Relaxed structures: V3Zr on amorphous ZrO2

The learned potential PET-MAD made the oxide and the electrode by melting and quenching. DFT then relaxed the atoms toward forces of 0.1 eV/Å.

A periodic stack of oxide and electrode (O84V56Zr61), relaxed in r2SCAN:
201
Lattice="10.5 0 0 0 10.5 0 0 0 25.5645" pbc="T T T"
O 8.385 0.806 0.009
O 6.378 5.207 0.026
Zr 3.491 1.815 0.103
O 2.806 6.806 0.261
Zr 0.816 5.974 0.368
Zr 9.12 9.263 0.745
O 2.809 10.441 0.696
O 7.741 7.494 0.856
Zr 9.676 2.301 1.049
O 0.241 4.161 1.17
O 0.018 0.364 1.251
Zr 6.58 1.044 1.285
O 10.445 7.654 1.305
O 5.026 2.625 1.386
O 4.817 8.205 1.525
O 7.744 2.784 1.637
O 7.438 9.75 1.842
O 2.428 2.092 1.941
O 4.552 5.387 1.853
Zr 6.372 4.375 2.007
O 1.737 5.885 2.3
O 2.29 8.592 2.431
Zr 1.658 0.055 2.535
Zr 6.68 7.862 2.518
Zr 3.59 6.997 2.772
O 7.291 5.818 2.99
O 5.553 0.769 3.092
O 10.139 2.468 3.066
Zr 0.944 4.117 3.179
Zr 4.033 2.253 3.339
Zr 0.623 7.508 3.366
O 10.12 5.639 3.662
O 0.183 9.52 3.664
O 5.729 3.581 3.801
O 8.149 8.094 3.944
O 5.203 7.345 3.981
O 2.826 3.827 4.061
O 8.194 0.606 4.228
O 2.587 0.814 4.201
O 2.288 7.009 4.502
Zr 8.514 6.184 4.81
Zr 6.266 0.514 5.046
Zr 9.194 2.29 5.011
O 0.496 3.56 5.201
Zr 9.222 9.507 5.244
O 4.71 9.608 5.255
O 4.554 1.925 5.393
O 10.249 7.552 5.425
O 8.436 4.216 5.604
Zr 6.01 3.791 5.838
O 6.493 5.875 5.898
Zr 2.4 3.351 6.045
O 7.164 9.429 6.007
O 10.063 0.779 6.089
O 7.219 2.071 6.061
Zr 5.547 7.812 6.057
Zr 3.4 0.171 6.351
Zr 1.708 7.131 6.496
O 4.21 4.194 6.75
O 3.834 7.13 6.885
V 10.111 4.211 6.978
O 2.07 9.16 6.952
O 1.663 4.964 7.26
V 9.562 7.371 7.414
O 2.757 1.899 7.509
Zr 7.68 5.652 7.771
V 9.789 1.62 7.89
V 6.815 1.913 7.999
Zr 7.619 9.211 8.079
V 4.556 2.672 8.259
Zr 3.857 5.539 8.432
V 3.565 8.601 8.428
Zr 0.496 9.334 8.555
V 0.417 5.914 8.759
V 5.292 10.389 8.792
Zr 1.568 3.246 8.897
V 9.192 3.337 9.129
V 3.071 0.832 9.341
V 8.028 0.935 9.654
Zr 6.443 4.051 9.936
V 2.655 7.609 9.932
V 8.713 7.691 9.903
Zr 5.838 7.312 10.167
V 0.28 1.24 10.3
V 9.041 5.385 10.421
V 5.5 1.494 10.594
V 3.754 3.464 10.575
V 2.118 5.513 10.887
V 0.333 7.318 10.96
V 1.721 9.801 11.035
V 4.268 9.672 11.059
V 9.486 9.86 11.134
V 6.894 9.813 11.317
Zr 0.472 3.608 11.649
V 2.996 1.518 11.877
V 4.247 5.52 11.974
Zr 8.165 2.141 12.188
V 3.055 7.784 12.436
V 8.329 7.761 12.386
V 5.338 2.98 12.643
Zr 6.953 5.283 12.703
V 0.298 0.901 12.864
V 5.75 8.318 12.891
V 9.658 5.876 12.992
V 0.432 8.593 12.991
V 5.547 0.499 13.091
V 2.883 3.64 13.156
V 1.556 5.957 13.395
V 2.712 10.136 13.429
V 8.602 9.87 13.686
V 10.471 3.775 14.31
V 4.178 6.313 14.254
V 4.061 1.685 14.616
V 1.484 1.94 14.757
V 6.899 2.436 14.755
V 9.992 7.485 14.942
V 2.105 7.699 14.94
V 5.198 3.969 15.022
V 0.574 9.937 15.005
V 8.745 4.724 15.128
Zr 7.126 7.169 15.143
V 9.298 1.521 15.174
V 6.837 10.326 15.238
V 2.537 4.332 15.257
Zr 4.469 8.981 15.284
V 2.71 0.162 16.253
V 8.993 9.598 16.436
V 1.157 5.792 16.464
V 2.941 2.522 16.95
V 0.515 0.749 17.15
Zr 7.214 4.016 17.074
Zr 4.204 5.811 17.098
Zr 5.396 1.308 17.176
Zr 10.383 3.416 17.227
Zr 8.992 6.743 17.499
Zr 1.327 8.3 17.48
V 8.171 1.158 17.577
Zr 6.545 8.748 17.694
O 2.112 6.291 18.222
O 5.016 7.45 18.429
O 6.646 2.565 18.642
O 2.686 2.564 18.913
Zr 2.836 0.159 19.037
O 8.356 5.239 19.005
O 0.725 0.7 19.139
O 10.284 7.654 19.117
O 4.393 5.087 19.19
Zr 9.563 9.715 19.221
O 4.773 0.891 19.313
O 2.556 8.69 19.307
Zr 6.396 6.025 19.395
O 10.453 3.627 19.516
Zr 0.378 5.766 19.602
O 8.531 1.183 19.73
Zr 4.665 3.072 19.72
Zr 8.271 3.245 19.907
Zr 3.448 6.991 19.928
Zr 6.629 0.325 20.242
Zr 1.409 2.404 20.514
O 7.987 9.172 20.489
O 6.481 4.297 20.669
O 1.981 5.877 20.859
O 5.306 6.91 20.937
O 2.123 0.601 21.31
O 3.213 3.211 21.287
O 5.84 2.007 21.433
O 5.38 9.846 21.59
O 10.091 5.983 21.661
O 3.113 7.842 21.877
O 0.226 8.679 21.881
O 8.69 3.035 21.996
O 0.808 3.32 22.265
Zr 1.324 7.112 22.501
Zr 5.07 8.1 22.515
Zr 8.77 9.088 22.469
O 7.493 0.181 22.686
Zr 6.137 3.813 22.696
O 7.156 7.806 22.903
O 10.098 0.271 23.119
Zr 9.756 4.589 23.102
Zr 1.617 10.361 23.091
Zr 5.453 0.761 23.217
Zr 2.616 3.577 23.243
O 7.651 5.068 23.215
O 4.479 4.901 23.271
Zr 8.681 1.653 23.581
O 4.297 2.328 23.639
O 3.913 9.805 23.648
O 1.353 5.425 23.808
O 6.788 2.36 23.95
O 1.992 1.613 24.131
O 1.724 8.52 24.132
O 4.977 7.416 24.468
O 8.976 8.595 24.464
O 9.698 3.045 24.636
Zr 7.64 6.677 24.582
O 9.549 5.953 24.724
O 3.04 3.917 25.309
Zr 4.352 5.521 25.3
O 5.308 0.516 25.39
Zr 3.531 8.731 25.451

A periodic stack of oxide and electrode (O84V56Zr61), relaxed in r2SCAN:
201
Lattice="10.5 0 0 0 10.5 0 0 0 25.5318" pbc="T T T"
O 6.081 9.58 0.035
Zr 7.351 5.138 0.122
Zr 2.536 3.228 0.193
Zr 7.35 0.722 0.303
O 3.274 1.219 0.466
Zr 9.748 2.888 0.451
Zr 9.634 8.578 0.82
O 0.852 4.378 0.867
O 7.784 2.855 1.137
O 3.425 6.271 1.377
O 0.581 6.866 1.394
O 8.989 4.875 1.684
Zr 2.303 8.154 1.72
O 8.674 0.213 1.826
O 0.716 9.499 1.76
O 6.024 0.923 1.981
O 0.297 2.167 1.961
O 6.196 4.955 1.98
O 3.497 3.298 2.091
O 8.428 7.724 2.108
O 3.926 9.578 2.211
Zr 3.981 1.266 2.413
Zr 0.285 5.245 2.779
Zr 4.218 5.068 2.902
Zr 0.079 0.544 3.059
Zr 7.699 4.104 3.159
O 2.167 0.799 3.32
Zr 7.323 0.681 3.644
O 2.124 5.329 3.623
O 2.514 8.038 3.704
O 6.483 9.21 3.848
O 6.608 2.654 3.878
O 4.899 6.837 3.942
O 9.032 1.808 4.017
Zr 8.085 7.942 3.973
Zr 4.47 8.79 4.014
O 10.316 6.723 4.166
O 9.061 9.731 4.235
O 9.595 4.244 4.333
O 4.394 1.412 4.379
O 7.523 5.939 4.431
O 4.595 4.365 4.803
O 0.503 0.626 5.14
Zr 1.793 6.746 5.178
Zr 2.542 1.209 5.357
O 1.462 2.999 5.508
O 6.64 0.753 5.687
Zr 10.041 2.509 5.697
O 3.788 9.685 5.71
Zr 5.587 2.579 5.768
Zr 5.712 5.924 5.757
Zr 9.283 5.727 5.913
O 8.798 7.783 6.034
O 6.827 4.129 6.136
O 1.058 8.398 6.126
Zr 9.914 9.616 6.273
O 3.462 6.452 6.456
O 3.68 2.489 6.628
O 0.801 5.481 6.568
O 5.888 7.892 6.595
Zr 2.685 4.352 6.898
Zr 5.792 9.922 7.088
O 9.272 3.878 7.154
O 9.532 1.077 7.267
Zr 2.525 9.226 7.397
Zr 7.724 7.647 7.949
Zr 7.332 4.551 8.113
V 0.778 0.779 8.41
V 3.276 1.615 8.351
V 0.197 4.811 8.476
Zr 4.466 6.952 8.51
V 8.598 0.018 8.799
V 9.404 2.55 8.755
V 10.454 8.795 9.119
Zr 6.229 1.843 9.523
V 2.458 4.148 9.578
V 1.619 6.682 9.586
V 4.261 10.026 9.566
V 9.455 6.489 9.866
V 6.316 9.309 10.02
V 2.116 9.942 10.022
V 5.021 4.359 10.077
V 0.976 2.279 10.284
V 3.548 1.766 10.579
V 6.539 6.804 10.572
V 8.569 8.623 10.709
V 10.169 0.247 10.793
V 7.67 4.684 10.854
V 8.567 2.498 11.127
V 3.546 5.835 11.063
V 7.552 0.361 11.577
Zr 0.263 4.718 11.555
Zr 0.811 7.876 11.715
Zr 3.97 8.354 11.978
V 5.088 0.503 12.195
V 6.034 2.861 12.183
Zr 3.012 3.349 12.489
V 8.478 6.71 12.524
V 6.662 8.541 12.581
Zr 1.917 0.386 12.793
V 10.097 2.103 12.869
Zr 5.804 5.645 13.034
V 8.443 4.085 13.214
V 2.459 6.017 13.401
Zr 9.432 9.471 13.397
V 7.554 1.606 13.782
V 10.261 6.42 14.074
V 1.629 8.332 14.223
V 0.764 3.918 14.445
V 4.917 1.774 14.533
V 3.663 9.773 14.599
V 6.127 10.011 14.622
V 4.244 7.323 14.798
V 3.712 4.359 14.902
V 7.327 7.719 14.931
V 6.455 3.622 14.957
V 0.135 1.48 15.166
V 2.687 1.849 15.161
V 8.188 5.522 15.246
V 1.546 6.034 15.611
V 8.602 10.468 15.59
V 8.92 3.06 15.671
V 1.007 10.276 15.772
V 9.757 8.098 16.061
V 5.842 5.659 16.165
V 6.822 1.601 16.433
V 5.274 8.075 16.723
V 4.741 3.282 16.879
V 3.495 5.678 16.882
V 7.39 9.601 16.934
Zr 2.413 8.368 17.032
Zr 4.364 0.46 17.11
Zr 1.582 3.299 17.217
Zr 10.043 5.552 17.291
V 7.666 6.89 17.483
V 7.574 3.968 17.643
Zr 9.487 1.337 18.017
O 4.21 9.071 18.3
O 3.375 4.154 18.464
O 0.576 2.403 18.877
Zr 10.056 8.446 18.911
Zr 5.257 5.331 19.032
O 4.247 1.361 19.099
O 1.708 8.231 19.064
Zr 1.936 6.037 19.202
O 8.023 7.895 19.219
O 8.303 2.736 19.277
Zr 6.137 8.907 19.268
O 10.299 6.253 19.445
Zr 6.314 2.084 19.718
O 9.657 10.4 19.697
Zr 10.043 3.933 19.847
Zr 2.904 9.855 19.957
O 5.993 6.896 20.238
Zr 3.276 2.789 20.306
O 6.896 0.082 20.365
O 5.196 3.779 20.502
O 1.569 4.339 20.601
O 3.428 6.218 20.683
O 2.163 1.131 20.825
Zr 8.162 6.629 20.921
O 4.676 9.236 20.901
O 9.585 8.075 21.393
O 1.999 8.979 21.423
Zr 8.93 0.313 21.546
O 8.756 4.728 21.458
O 4.796 1.689 21.557
O 7.365 1.927 21.942
O 10.032 2.181 21.852
Zr 4.846 7.256 21.963
Zr 5.797 0.083 22.242
Zr 2.414 5.27 22.356
O 2.965 3.219 22.462
O 6.951 7.057 22.532
Zr 0.709 8.257 22.661
O 7.6 9.757 22.745
Zr 1.436 1.293 22.803
O 0.562 6.107 22.849
O 0.044 10.286 22.766
Zr 8.57 3.236 22.929
O 4.559 5.375 22.96
O 2.977 7.213 23.116
Zr 5.08 3.204 23.171
O 5.171 8.83 23.375
O 2.938 0.215 23.483
O 6.851 4.027 23.916
O 5.59 1.186 24.083
Zr 7.107 8.266 24.274
O 8.711 1.795 24.528
O 2.243 5.152 24.545
O 1.052 2.361 24.563
O 9.351 4.42 24.558
O 0.409 8.006 24.699
O 4.307 3.669 24.943
Zr 0.251 5.919 24.929
Zr 3.904 6.427 24.89
Zr 4.148 10.173 24.983
O 5.935 6.561 25.15
O 8.562 6.816 25.139
O 8.507 9.553 25.071
O 3.271 8.369 25.45

A periodic stack of oxide and electrode (O84V56Zr61), relaxed in r2SCAN:
201
Lattice="10.5 0 0 0 10.5 0 0 0 25.0197" pbc="T T T"
Zr 7.642 2.171 0.14
Zr 4.113 4.161 0.103
O 5.909 5.412 0.185
O 2.081 8.327 0.432
O 9.447 3.555 0.455
O 6.262 0.479 0.955
O 8.774 0.658 0.953
O 1.059 0.982 1.05
O 3.062 5.735 1.045
O 10.189 9.081 1.086
O 3.669 0.086 1.374
O 8.215 5.848 1.579
O 0.39 6.225 1.645
Zr 6.19 6.85 1.554
O 4.835 8.312 1.658
O 7.229 3.262 1.761
O 1.576 3.515 1.756
O 7.459 8.596 1.821
O 4.359 3.351 2.022
Zr 2.789 1.81 2.229
Zr 9.389 7.565 2.268
Zr 2.897 8.757 2.281
Zr 10.14 0.273 2.508
Zr 9.019 4.068 2.629
Zr 1.92 5.313 2.799
Zr 5.743 10.008 2.825
O 9.972 2.264 3.063
O 1.778 10.416 3.245
Zr 5.954 2.792 3.305
O 5.938 6.253 3.374
O 2.208 7.284 3.449
O 4.481 1.246 3.499
O 9.991 8.977 3.626
O 6.954 1.006 3.737
O 4.148 9.314 3.908
O 0.131 4.582 4.011
O 8.747 6.684 4.08
O 2.247 2.311 4.226
O 7.745 3.825 4.154
O 6.842 9.031 4.362
O 2.833 5.109 4.629
O 9.544 0.606 4.865
Zr 3.127 0.346 4.991
O 5.341 3.57 5.032
Zr 6.765 7.106 4.969
Zr 0.288 2.371 5.1
Zr 7.619 0.056 5.523
Zr 9.714 5.566 5.623
Zr 0.19 9.399 5.627
Zr 2.758 6.968 5.65
O 0.477 7.213 5.787
O 2.335 9.076 5.838
O 4.869 7.039 5.901
Zr 3.493 3.678 6.028
O 1.237 0.735 6.087
O 7.751 5.744 6.218
O 9.298 3.481 6.263
Zr 7.038 3.701 6.285
O 3.729 1.633 6.51
O 1.463 3.407 6.504
O 7.076 1.638 6.713
O 8.815 9.244 6.677
V 5.165 8.439 7.32
V 4.763 5.708 7.442
O 5.139 3.715 7.682
V 0.598 7.06 7.758
Zr 5.218 1.07 7.912
V 1.986 1.814 7.935
V 7.145 8.864 8.046
Zr 2.408 9.448 8.05
V 7.545 6.174 8.136
V 9.379 3.213 8.268
Zr 1.345 4.576 8.288
V 8.118 1.782 8.578
V 2.939 6.786 8.675
Zr 9.746 9.121 8.729
V 6.577 4.049 9.06
V 5.466 6.82 9.172
V 9.586 5.782 9.321
Zr 3.791 3.787 9.621
V 0.254 0.933 9.653
V 2.933 1.109 10.056
Zr 4.936 9.346 10.135
V 7.619 10.356 10.089
V 0.664 7.248 10.318
V 6.318 1.781 10.53
V 0.923 2.728 10.62
Zr 7.955 7.612 10.816
V 2.018 9.401 10.879
V 6.185 5.566 11.025
Zr 8.515 3.837 11.06
V 1.149 4.961 11.168
Zr 3.339 6.679 11.445
V 9.184 1.201 11.534
V 5.522 3.509 11.783
V 9.895 9.397 11.815
V 1.199 0.642 12.375
Zr 4.351 0.9 12.413
V 9.839 5.901 12.434
V 7.137 9.945 12.568
V 1.016 7.627 12.824
V 7.266 1.888 12.943
V 2.519 3.083 12.972
V 10.203 3.038 13.144
Zr 5.448 7.971 13.081
V 4.374 5.009 13.383
V 2.826 9.475 13.363
V 1.59 5.051 13.668
Zr 7.147 5.094 13.7
Zr 8.79 7.783 14.034
V 8.944 0.159 14.131
V 3.075 7.082 14.41
V 5.308 2.875 14.462
V 5.93 0.481 14.679
V 0.541 1.158 14.694
V 0.842 9.167 14.662
V 3.042 1.356 14.926
V 9.364 4.825 15.023
V 8.445 2.718 15.062
V 6.85 8.929 15.427
V 0.829 3.324 15.484
V 5.192 6.545 15.513
V 4.401 9.373 15.703
Zr 3.342 4.243 15.875
Zr 0.624 6.471 15.9
V 7.666 1.104 16.405
V 8.034 6.401 16.486
V 1.94 10.21 16.568
V 4.74 1.758 16.715
Zr 6.424 4.215 16.825
Zr 9.306 9.14 16.815
V 2.984 7.763 16.926
V 10.2 1.45 17.082
V 9.26 3.726 17.386
V 1.988 1.885 17.489
V 6.28 10.33 17.554
O 1.701 6.413 17.806
O 4.138 3.651 17.904
Zr 5.965 7.484 17.973
O 1.984 9.174 18.207
O 4.89 1.033 18.587
O 7.551 3.385 18.652
Zr 3.433 5.547 18.732
Zr 3.906 9.727 18.73
O 3.985 7.536 18.764
O 9.971 8.54 18.774
Zr 8.379 1.443 19.168
O 9.843 4.711 19.165
Zr 0.286 6.651 19.296
Zr 5.545 2.795 19.402
Zr 0.613 10.214 19.378
O 2.067 1.482 19.518
Zr 7.832 5.254 19.535
O 6.085 9.374 19.55
Zr 8.057 8.506 19.824
Zr 0.606 3.129 19.853
O 1.761 4.935 20.091
O 6.592 6.851 20.104
O 9.082 10.314 20.393
O 1.471 7.846 20.527
O 4.148 5.565 20.656
O 6.639 1.51 20.799
O 9.234 6.913 20.785
O 9.473 2.415 20.889
O 6.484 4.241 20.94
O 3.603 9.911 20.864
O 4.077 2.858 21.003
O 0.908 0.11 21.464
Zr 2.751 1.203 21.59
Zr 5.714 9.775 21.728
O 1.592 2.916 21.828
Zr 5.718 6.18 21.827
Zr 2.853 4.551 21.926
O 7.509 8.778 21.875
O 4.726 7.976 22.044
Zr 2.559 8.374 22.049
Zr 9.405 0.849 22.193
Zr 6.044 2.762 22.415
O 4.723 1.021 22.562
O 7.565 6.089 22.706
Zr 9.143 7.593 22.784
O 2.665 6.469 22.882
O 4.68 4.467 23.03
O 0.789 8.109 23.279
O 7.661 1.005 23.363
O 2.661 10.194 23.445
O 9.387 9.602 23.548
O 7.617 3.586 23.58
O 0.193 1.37 23.711
O 10.018 5.972 23.911
O 5.838 9.587 23.894
O 2.01 4.404 24.091
O 5.573 2.462 24.539
Zr 8.145 5.295 24.518
Zr 0.806 9.886 24.497
Zr 4.568 0.591 24.641
Zr 1.468 6.494 24.628
O 8.004 7.596 24.59
Zr 0.906 2.846 24.931
Zr 7.668 9.594 24.891
O 3.064 2.252 24.96

A periodic stack of oxide and electrode (O84V56Zr61), relaxed in r2SCAN:
201
Lattice="10.5 0 0 0 10.5 0 0 0 25.4281" pbc="T T T"
O 5.844 4.259 0.124
Zr 10.426 7.583 0.054
Zr 7.071 8.96 0.112
Zr 7.574 5.566 0.201
O 1.984 6.261 0.23
O 7.749 0.378 0.404
O 8.43 3.418 0.387
Zr 6.67 2.247 0.52
Zr 4.194 6.097 0.511
O 8.283 7.467 1.046
O 3.785 8.117 1.132
O 10.197 1.661 1.192
O 2.335 0.022 1.531
O 0.389 4.14 1.498
O 10.103 9.457 1.477
O 3.394 4.537 1.632
O 5.105 1.803 1.87
O 0.212 7.003 2.035
O 6.221 9.191 2.015
O 5.528 6.44 2.092
O 7.981 4.987 2.226
Zr 1.607 5.561 2.287
O 7.515 2.109 2.477
Zr 9.18 3.239 2.47
Zr 0.728 0.406 2.626
Zr 3.821 2.915 2.947
Zr 4.629 8.189 2.974
Zr 6.644 0.377 3.223
Zr 9.402 8.169 3.216
O 2.028 1.937 3.328
O 2.964 6.896 3.387
Zr 6.697 5.664 3.574
O 8.321 9.952 3.778
O 9.953 1.739 3.878
O 5.092 4.35 3.933
O 10.11 4.33 3.992
O 2.356 4.41 4.04
O 4.878 9.93 4.039
O 0.414 9.451 4.069
O 7.777 7.277 4.224
O 10.273 6.982 4.748
O 4.327 2.07 4.793
Zr 0.942 2.99 4.806
O 5.283 7.012 4.773
O 7.49 4.417 5.006
Zr 3.64 5.696 5.029
O 6.927 1.321 5.087
Zr 9.05 0.709 5.638
Zr 5.982 3.151 5.682
Zr 9.39 5.247 5.793
Zr 0.948 8.316 5.816
Zr 4.345 0.35 5.922
O 2.602 9.712 6.062
O 0.592 1.578 6.233
Zr 6.867 7.867 6.155
O 2.43 6.817 6.271
O 0.723 4.321 6.414
O 4.297 4.366 6.445
O 8.013 9.548 6.539
O 5.385 9.217 6.611
O 7.939 6.272 6.874
O 5.497 1.514 7.367
V 10.276 2.901 7.645
Zr 3.685 8.154 7.564
Zr 1.597 0.396 7.724
V 9.513 9.196 7.759
Zr 1.259 5.754 7.973
V 7.113 5.303 8.345
V 9.206 6.849 8.341
Zr 7.301 2.564 8.418
Zr 6.504 10.08 8.37
Zr 4.401 4.738 8.488
V 4.144 1.566 8.786
V 9.5 0.776 8.99
V 1.155 8.541 9.242
V 5.999 7.049 9.331
V 9.41 4.734 9.41
V 1.164 2.785 9.506
V 3.775 9.668 9.71
V 8.519 8.629 9.902
V 3.083 7.047 10.05
V 9.101 2.515 10.531
V 1.925 4.91 10.58
V 6.784 4.134 10.719
V 0.14 6.963 10.679
V 7.91 6.307 10.807
V 7.973 0.36 10.868
V 2.785 0.571 10.853
V 3.733 3.247 10.878
V 0.111 10.073 10.898
V 4.735 5.622 11.335
Zr 5.565 1.454 11.35
Zr 5.79 8.605 11.462
V 1.281 2.265 11.658
V 2.452 8.573 11.831
Zr 10.014 4.49 12.195
V 8.483 8.65 12.251
V 1.817 6.358 12.688
V 9.595 0.956 12.775
V 6.852 5.643 12.949
V 7.619 2.944 12.984
V 0.156 8.602 13.019
V 1.605 0.126 13.094
V 2.666 4.435 13.09
V 3.454 2.061 13.188
V 5.195 4.026 13.288
V 4.29 6.878 13.321
V 6.985 0.288 13.386
Zr 4.35 9.855 13.959
V 0.891 2.575 14.119
Zr 9.019 6.557 14.183
V 6.529 8.207 14.247
V 8.776 9.464 14.572
V 9.192 3.789 14.861
Zr 2.017 8.13 14.887
V 5.622 1.816 15.036
V 8.543 1.574 15.125
V 0.327 0.081 15.199
V 0.803 5.05 15.184
V 6.29 6.296 15.335
V 2.567 0.81 15.36
V 3.63 6.069 15.369
V 6.75 3.944 15.46
Zr 3.377 3.502 15.797
V 6.691 10.451 15.993
V 10.048 8.005 16.148
V 7.716 8.21 16.68
Zr 0.4 2.543 16.947
V 9.378 10.303 17.044
V 7.931 2.563 17.142
V 3.927 0.939 17.335
Zr 8.818 5.499 17.399
Zr 4.94 8.402 17.366
Zr 5.453 5.265 17.629
Zr 1.646 6.096 17.726
Zr 1.804 9.608 17.666
V 5.402 2.395 17.79
O 1.448 7.855 18.756
O 10.46 10.213 18.754
Zr 7.159 10.434 18.811
O 2.633 0.795 18.925
O 7.039 1.96 18.895
O 4.675 6.786 18.937
O 0.919 2.597 18.972
O 7.19 5.62 19.045
Zr 9.857 8.092 18.962
O 10.187 5.87 19.085
O 4.965 3.946 19.378
O 5.645 9.032 19.433
O 2.276 4.8 19.465
Zr 3.151 2.747 19.649
Zr 7.133 3.77 19.804
Zr 6.854 7.416 19.963
Zr 0.105 4.132 20.095
O 8.219 9.07 20.113
Zr 4.04 10.175 20.118
Zr 0.604 0.688 20.386
Zr 3.814 5.758 20.519
O 9.439 1.754 20.775
O 2.174 9.715 20.797
O 8.719 4.326 21.073
O 4.215 1.379 21.197
O 1.659 2.259 21.291
O 5.587 6.467 21.497
O 7.03 0.457 21.723
O 6.448 3.25 21.68
O 2.791 7.008 21.718
O 8.337 7.233 21.76
O 10.473 9.649 21.833
O 3.618 4.23 21.903
O 0.616 5.096 21.891
O 4.641 9.28 21.956
Zr 8.247 2.27 22.347
Zr 8.421 9.433 22.28
Zr 1.804 8.87 22.606
Zr 9.213 5.639 22.683
Zr 5.316 0.546 22.969
Zr 2.425 2.192 23.135
Zr 5.109 7.634 23.114
Zr 5.488 4.002 23.306
Zr 2.096 5.758 23.326
O 2.859 0.15 23.408
O 8.98 0.657 23.386
O 9.479 3.504 23.366
O 0.596 7.181 23.379
O 6.685 8.997 23.405
O 7.291 5.177 23.567
O 4.311 2.353 23.806
O 6.716 2.125 23.9
O 4.207 5.651 23.905
O 3.268 8.037 23.978
O 1.767 3.92 24.14
O 0.813 1.58 24.331
O 9.002 8.81 24.435
O 1.066 9.301 24.735
O 9.537 5.752 24.827
O 5.082 10.235 24.906
O 5.983 7.126 25.037
Zr 9.913 0.162 25.105
Zr 0.003 3.313 25.073
Zr 3.153 9.688 25.373
